Relaxed structures: P-3m1 PtSe2(0001) on P21/c LaVO4(001)

4 cells of PtSe2(0001) on 1 of LaVO4(001), with [1-100] along [100]; the film is strained by +3.8% and −2.7% in the plane and −0.5% along its normal. The learned potential PET-MAD placed the film on the substrate, for up to three pairs of terminations. DFT then relaxed up to 6 Å on each side of the interface, with the rest of the substrate held and the rest of the film rigid, and the same atoms of each slab alone.

The interface (12 La, 48 O, 12 Pt, 24 Se and 12 V atoms), relaxed in r2SCAN+rVV10:
108
Lattice="6.707 0 0 0 7.2579 0 0 0 50.4" pbc="T T F"
O 3.799 4.621 7.656
O 3.355 1.456 8.248
O 1.444 6.176 8.326
V 2.485 4.872 8.692
O 1.301 3.582 8.879
La 5.758 4.83 9.067
O 5.638 7.222 9.106
La 1.194 1.166 9.416
V 4.459 1.186 9.45
O 5.48 2.527 9.847
O 3.42 5.187 10.11
O 3.435 0.877 10.791
O 1.069 6.583 11.071
O 5.733 4.795 11.598
O 0.88 2.116 11.651
V 6.675 6.089 12.246
La 3.283 6.136 12.34
O 3.135 3.654 12.581
O 5.528 0.034 12.661
La 5.341 2.502 12.739
V 1.964 2.448 12.924
O 2.899 1.128 13.49
O 1.052 5.652 13.466
O 0.87 2.857 14.15
O 5.294 4.401 14.37
O 3.265 6.13 15.03
O 5.112 1.606 15.054
V 4.216 4.827 15.612
La 0.826 4.766 15.773
O 0.661 7.24 15.915
O 3.056 3.611 15.993
La 2.89 1.137 16.136
V 6.207 1.198 16.297
O 0.452 2.501 16.879
O 5.312 5.235 16.855
O 5.13 0.772 17.539
O 2.847 6.486 17.759
O 2.665 2.023 18.443
O 0.817 4.757 18.419
V 1.769 6.06 19.001
La 5.086 6.121 19.162
O 4.921 3.647 19.305
O 0.608 0.018 19.383
La 0.443 2.492 19.526
V 3.76 2.431 19.686
O 2.865 5.652 20.244
O 4.712 1.128 20.268
O 2.682 2.857 20.928
O 0.4 4.401 21.148
O 0.217 1.606 21.832
O 5.077 6.13 21.808
V 6.027 4.82 22.383
La 2.654 4.778 22.567
O 4.862 3.608 22.728
O 2.457 7.251 22.661
La 4.697 1.106 22.931
V 1.291 1.19 23.067
O 0.418 5.184 23.643
O 2.186 2.517 23.704
O 0.184 0.679 24.235
O 4.516 6.326 24.493
O 4.502 2.035 25.15
O 2.487 4.74 25.566
La 0.097 6.103 25.911
V 3.521 6.094 25.868
O 2.347 0.077 26.145
La 2.145 2.444 26.273
O 6.604 3.692 26.313
V 5.458 2.388 26.525
O 6.528 1.114 26.926
O 4.643 5.906 27.081
O 4.18 2.648 27.609
Se 5.16 0.649 29.692
Se 1.782 2.49 29.665
Se 5.193 4.327 29.686
Se 1.777 6.111 29.652
Pt 2.961 0.669 30.949
Pt 2.963 4.304 30.942
Pt 6.305 2.487 30.972
Pt 6.309 6.117 31.004
Se 4.116 2.486 32.226
Se 4.104 6.116 32.237
Se 0.774 0.685 32.275
Se 0.78 4.292 32.261
Se 5.437 0.675 34.956
Se 2.084 2.49 34.956
Se 5.437 4.304 34.956
Se 2.084 6.119 34.956
Pt 3.234 0.677 36.254
Pt 6.588 2.491 36.254
Pt 3.234 4.306 36.254
Pt 6.588 6.12 36.254
Se 1.033 0.677 37.548
Se 4.386 2.491 37.548
Se 1.033 4.306 37.548
Se 4.386 6.12 37.548
Se 5.636 0.672 40.225
Se 2.283 2.486 40.225
Se 5.636 4.301 40.225
Se 2.283 6.115 40.225
Pt 3.443 0.674 41.505
Pt 0.089 2.488 41.505
Pt 3.443 4.303 41.505
Pt 0.089 6.117 41.505
Se 1.247 0.673 42.804
Se 4.6 2.487 42.804
Se 1.247 4.302 42.804
Se 4.6 6.116 42.804

The strained slab of P-3m1 PtSe2(0001) alone (12 Pt and 24 Se atoms), relaxed in r2SCAN+rVV10:
36
Lattice="6.707 0 0 0 7.2579 0 0 0 26.88" pbc="T T F"
Se 5.174 0.677 6.889
Se 1.823 2.491 6.888
Se 5.176 4.305 6.887
Se 1.822 6.12 6.889
Pt 2.979 0.677 8.188
Pt 6.334 2.492 8.186
Pt 2.981 4.306 8.188
Pt 6.333 6.12 8.187
Se 0.784 0.676 9.466
Se 4.139 2.491 9.468
Se 0.784 4.306 9.467
Se 4.139 6.121 9.468
Se 5.388 0.681 12.146
Se 2.035 2.496 12.146
Se 5.388 4.31 12.146
Se 2.035 6.125 12.146
Pt 3.186 0.683 13.443
Pt 6.539 2.498 13.443
Pt 3.186 4.312 13.443
Pt 6.539 6.127 13.443
Se 0.984 0.683 14.737
Se 4.338 2.497 14.737
Se 0.984 4.312 14.737
Se 4.338 6.126 14.737
Se 5.587 0.678 17.414
Se 2.234 2.492 17.414
Se 5.587 4.307 17.414
Se 2.234 6.121 17.414
Pt 3.394 0.68 18.694
Pt 0.04 2.494 18.694
Pt 3.394 4.309 18.694
Pt 0.04 6.123 18.694
Se 1.198 0.679 19.993
Se 4.551 2.494 19.993
Se 1.198 4.308 19.993
Se 4.551 6.122 19.993
